Relaxed crystal structures

ErHSe (P-6m2), relaxed in r2SCAN:
{"group": "P-6m2", "cell": {"a": 3.785, "c": 3.872}, "sites": [["Er", "1a", 0, 0, 0], ["H", "1c", "1/3", "2/3", 0], ["Se", "1f", "2/3", "1/3", 0.5]]}

ErHS (P-6m2), relaxed in r2SCAN:
{"group": "P-6m2", "cell": {"a": 3.687, "c": 3.702}, "sites": [["Er", "1a", 0, 0, 0], ["H", "1c", "1/3", "2/3", 0], ["S", "1f", "2/3", "1/3", 0.5]]}

ErCoH6 (R-3m), relaxed in r2SCAN:
{"group": "R-3m", "cell": {"a": 6.031, "c": 5.633}, "sites": [["Co", "3a", 0, 0, 0], ["Er", "3b", 0, 0, 0.5], ["H", "18h", 0.1168, 0.8832, 0.1644]]}

ErIrH6 (R-3m), relaxed in r2SCAN:
{"group": "R-3m", "cell": {"a": 4.399, "c": 11.611}, "sites": [["Er", "3a", 0, 0, 0], ["Ir", "3b", 0, 0, 0.5], ["H", "18h", 0.1549, 0.8451, 0.2462]]}

Be2H2Se (I-42d), relaxed in r2SCAN:
{"group": "I-42d", "cell": {"a": 4.108, "c": 12.704}, "sites": [["Se", "4a", 0, 0, 0], ["Be", "8d", 0.3074, 0.25, 0.125], ["H", "8c", 0, 0, 0.5802]]}

Be5H2Se4 (I-4), relaxed in r2SCAN:
{"group": "I-4", "cell": {"a": 7.448, "c": 5.716}, "sites": [["Se", "8g", 0.3637, 0.1835, 0.0008], ["Be", "8g", 0.1818, 0.0741, 0.2859], ["Be", "2c", 0, 0.5, 0.25], ["H", "4e", 0, 0, 0.2184]]}

AlHSe (P42/mmc), relaxed in r2SCAN:
{"group": "P4_2/mmc", "cell": {"a": 3.624, "c": 6.924}, "sites": [["Al", "2c", 0, 0.5, 0], ["Se", "2e", 0, 0, 0.25], ["H", "2b", 0.5, 0.5, 0]]}

GaHSe (P42/mmc), relaxed in r2SCAN:
{"group": "P4_2/mmc", "cell": {"a": 3.677, "c": 7.053}, "sites": [["Ga", "2c", 0, 0.5, 0], ["Se", "2e", 0, 0, 0.25], ["H", "2b", 0.5, 0.5, 0]]}
